Relaxed structures: Fd-3m MgAl2O4(111) on R-3m Ba3As2O8(0001)

2 cells of MgAl2O4(111) on 2 of Ba3As2O8(0001), with [1-10] along [1-210]; the film is strained by +0.9% and +0.9% in the plane and −0.3% along its normal. The learned potential PET-MAD placed the film on the substrate, for up to three pairs of terminations. DFT then relaxed up to 6 Å on each side of the interface, with the rest of the substrate held and the rest of the film rigid, and the same atoms of each slab alone.

The interface (32 Al, 12 As, 18 Ba, 16 Mg and 112 O atoms), relaxed in r2SCAN+rVV10:
190
Lattice="5.7519 0 0 0 9.9625 0 0 0 51.84" pbc="T T F"
Ba 2.88 4.979 6.582
Ba 0.004 9.96 6.582
O 2.861 0.076 7.01
O 4.256 2.444 7.017
O 1.511 2.469 7.02
O 5.737 5.057 7.01
O 1.38 7.425 7.017
O 4.387 7.45 7.02
As 2.876 1.66 7.61
As 0.001 6.641 7.61
O 2.876 4.978 9.039
O 0 9.959 9.039
Ba 0.002 3.325 9.097
Ba 2.877 8.307 9.097
O 2.876 1.651 9.306
O 0 6.632 9.306
As 0 0 10.731
As 2.876 4.981 10.731
O 0 1.603 11.287
O 1.488 4.18 11.287
O 4.264 4.18 11.287
O 2.876 6.584 11.287
O 1.388 9.161 11.287
O 4.364 9.161 11.287
Ba 2.876 1.66 11.855
Ba 0 6.642 11.855
Ba 0 3.321 13.502
Ba 2.876 8.302 13.502
O 1.388 0.801 14.07
O 4.364 0.801 14.07
O 2.876 3.378 14.07
O 1.488 5.783 14.07
O 4.264 5.783 14.07
O 0 8.36 14.07
As 0 0 14.65
As 2.876 4.981 14.65
O 0 3.321 16.081
O 2.876 8.302 16.081
Ba 2.876 1.66 16.213
Ba 0 6.642 16.213
O 0 0 16.344
O 2.876 4.981 16.344
As 0 3.321 17.775
As 2.876 8.302 17.775
O 1.388 2.519 18.355
O 4.364 2.519 18.355
O 0 4.924 18.355
O 1.488 7.501 18.355
O 4.264 7.501 18.355
O 2.876 9.905 18.355
Ba 0 0 18.923
Ba 2.876 4.981 18.923
Ba 2.876 1.66 20.57
Ba 0 6.642 20.57
O 1.388 4.151 21.034
O 0.051 1.725 21.095
O 2.827 6.713 21.088
O 1.47 9.125 21.127
O 4.393 4.108 21.236
O 4.236 9.084 21.196
As 0.063 3.312 21.707
As 2.829 8.291 21.716
O 3.462 1.885 23.145
O 5.525 6.268 23.227
Ba 2.747 5.072 23.258
Ba 5.729 9.958 23.314
O 0.383 3.24 23.357
O 2.712 8.214 23.389
As 3.149 1.802 24.78
As 5.509 6.546 24.889
O 1.712 1 25.082
O 5.404 8.165 25.244
O 3.093 3.393 25.473
O 4.369 0.993 25.623
O 4.182 5.659 25.563
O 1.145 5.878 25.626
Ba 0.435 3.054 25.978
Ba 2.604 8.505 26.156
Al 3.793 4.521 27.01
Mg 4.048 1.077 27.695
Mg 0.998 6.092 27.679
O 4.001 2.974 28.016
O 2.596 5.143 28.11
O 5.196 5.091 28.051
O 2.513 0.183 28.25
O 5.564 0.222 28.279
O 1.12 2.765 28.303
O 3.981 7.703 28.268
O 1.171 7.831 28.267
Al 1.145 1.025 29.198
Al 5.462 8.585 29.166
Al 2.501 3.562 29.294
Al 5.424 3.559 29.294
Al 3.975 6.14 29.287
Al 2.555 8.576 29.304
O 3.961 4.411 30.168
O 1.093 4.263 30.344
O 5.276 6.948 30.342
O 1.144 9.389 30.264
O 2.41 2.033 30.361
O 5.571 2.045 30.373
O 2.729 6.962 30.393
O 4.017 9.165 30.39
Mg 4.001 1.046 30.989
Mg 1.119 6.1 31.016
Al 1.113 2.729 31.596
Al 4.017 7.728 31.59
Mg 3.998 4.402 32.16
Mg 1.125 9.38 32.186
O 1.128 1.262 32.813
O 2.404 3.478 32.812
O 5.599 3.481 32.813
O 4.004 6.243 32.813
O 2.723 8.463 32.813
O 5.28 8.459 32.812
O 4.003 1.081 32.933
O 1.127 6.062 32.933
Al 2.565 1.91 33.91
Al 5.441 1.91 33.909
Al 1.126 4.401 33.91
Al 2.565 6.891 33.909
Al 5.441 6.891 33.91
Al 4.002 9.383 33.91
O 1.126 2.74 34.885
O 4.002 7.721 34.885
O 2.725 0.343 35.006
O 5.282 0.339 35.005
O 4.001 2.558 35.005
O 2.406 5.32 35.005
O 5.601 5.324 35.006
O 1.125 7.54 35.005
Mg 4.005 4.401 35.636
Mg 1.129 9.383 35.636
Al 4.003 1.08 36.229
Al 1.127 6.061 36.229
Mg 1.125 2.74 36.822
Mg 4.001 7.721 36.822
O 2.723 1.821 37.453
O 5.28 1.818 37.452
O 1.128 4.583 37.453
O 2.404 6.799 37.452
O 5.599 6.802 37.453
O 4.004 9.564 37.453
O 4.003 4.402 37.573
O 1.127 9.383 37.573
Al 2.565 0.25 38.548
Al 5.441 0.25 38.549
Al 4.002 2.741 38.549
Al 2.565 5.231 38.549
Al 5.441 5.231 38.548
Al 1.126 7.722 38.549
O 4.002 1.08 39.525
O 1.126 6.061 39.525
O 1.125 0.898 39.644
O 2.725 3.664 39.646
O 5.282 3.659 39.645
O 4.001 5.879 39.644
O 2.406 8.641 39.645
O 5.601 8.645 39.646
Mg 4.005 7.724 40.311
Mg 1.129 2.739 40.357
Al 4.003 4.427 40.859
Al 1.127 9.369 40.882
Mg 4.004 1.031 41.444
Mg 1.129 6.114 41.494
O 2.7 5.087 42.047
O 5.307 5.088 42.046
O 2.398 0.209 42.054
O 5.608 0.209 42.055
O 4.003 2.864 42.117
O 1.127 7.947 42.064
O 4.003 7.687 42.208
O 1.128 2.737 42.396
Al 1.127 0.942 43.145
Al 2.646 3.64 43.173
Al 5.362 3.641 43.172
Al 4.003 6.115 43.321
Al 2.573 8.497 43.29
Al 5.433 8.496 43.29
O 4.003 4.389 44.144
O 4.003 9.249 44.136
O 1.127 9.4 44.149
O 2.639 6.91 44.177
O 5.365 6.911 44.179
O 2.462 2.006 44.484
O 5.549 2.005 44.484
O 1.126 4.285 44.467
Mg 4.004 0.968 44.755
Mg 1.126 6.169 44.855
Al 1.129 2.756 45.24

The strained slab of Fd-3m MgAl2O4(111) alone (32 Al, 16 Mg and 64 O atoms), relaxed in r2SCAN+rVV10:
112
Lattice="5.7519 0 0 0 9.9625 0 0 0 32" pbc="T T F"
Al 3.993 4.376 7.073
Mg 3.993 0.947 7.394
Mg 1.117 6.2 7.43
O 3.993 2.831 7.74
O 2.624 5.123 7.671
O 5.36 5.125 7.673
O 2.471 0.217 8.037
O 5.515 0.217 8.038
O 1.116 2.737 8.063
O 3.993 7.686 8.057
O 1.117 7.856 8.087
Al 1.117 1.014 8.911
Al 2.543 8.6 8.943
Al 5.443 8.6 8.944
Al 2.459 3.485 9.054
Al 5.527 3.485 9.055
Al 3.994 6.225 9.106
O 3.993 4.415 9.776
O 1.117 9.414 10.024
O 1.117 4.285 10.087
O 2.42 2.049 10.171
O 5.566 2.049 10.172
O 2.717 6.938 10.168
O 5.27 6.938 10.167
O 3.993 9.152 10.15
Mg 3.993 1.022 10.749
Mg 1.117 6.112 10.794
Al 1.117 2.707 11.384
Al 3.993 7.744 11.364
Mg 3.992 4.404 11.889
Mg 1.117 9.379 11.934
O 1.119 1.263 12.583
O 2.395 3.479 12.582
O 5.59 3.482 12.583
O 3.995 6.244 12.583
O 2.714 8.463 12.583
O 5.271 8.46 12.582
O 3.995 1.081 12.703
O 1.119 6.062 12.703
Al 2.556 1.911 13.679
Al 5.432 1.911 13.678
Al 1.118 4.402 13.679
Al 2.556 6.892 13.678
Al 5.432 6.892 13.679
Al 3.994 9.383 13.679
O 1.117 2.74 14.655
O 3.993 7.722 14.655
O 2.717 0.344 14.776
O 5.273 0.339 14.775
O 3.992 2.559 14.774
O 2.397 5.32 14.775
O 5.593 5.325 14.776
O 1.116 7.54 14.774
Mg 3.996 4.402 15.405
Mg 1.12 9.383 15.405
Al 3.995 1.081 15.999
Al 1.119 6.062 15.999
Mg 1.117 2.74 16.592
Mg 3.993 7.722 16.592
O 2.714 1.821 17.223
O 5.271 1.818 17.222
O 1.119 4.583 17.223
O 2.395 6.799 17.222
O 5.59 6.803 17.223
O 3.995 9.565 17.223
O 3.995 4.402 17.342
O 1.119 9.383 17.342
Al 2.556 0.25 18.318
Al 5.432 0.25 18.319
Al 3.994 2.741 18.319
Al 2.556 5.231 18.319
Al 5.432 5.232 18.318
Al 1.118 7.723 18.319
O 3.993 1.08 19.294
O 1.117 6.061 19.294
O 1.116 0.899 19.414
O 2.717 3.664 19.415
O 5.273 3.66 19.414
O 3.992 5.88 19.414
O 2.397 8.641 19.414
O 5.593 8.646 19.415
Mg 1.12 2.74 20.127
Mg 3.996 7.725 20.08
Al 3.995 4.428 20.629
Al 1.118 9.369 20.652
Mg 3.995 1.031 21.214
Mg 1.12 6.114 21.264
O 2.389 0.209 21.824
O 5.599 0.21 21.825
O 2.691 5.088 21.817
O 5.298 5.089 21.815
O 1.118 7.947 21.834
O 3.994 2.865 21.887
O 3.995 7.687 21.978
O 1.119 2.738 22.166
Al 1.118 0.943 22.915
Al 2.637 3.64 22.942
Al 5.353 3.641 22.942
Al 3.994 6.116 23.091
Al 2.564 8.497 23.059
Al 5.424 8.497 23.06
O 3.994 4.39 23.913
O 2.63 6.911 23.946
O 5.356 6.911 23.949
O 3.994 9.249 23.905
O 1.118 9.401 23.919
O 1.117 4.286 24.236
O 2.453 2.007 24.254
O 5.54 2.006 24.254
Mg 3.995 0.968 24.525
Mg 1.118 6.17 24.624
Al 1.12 2.756 25.009
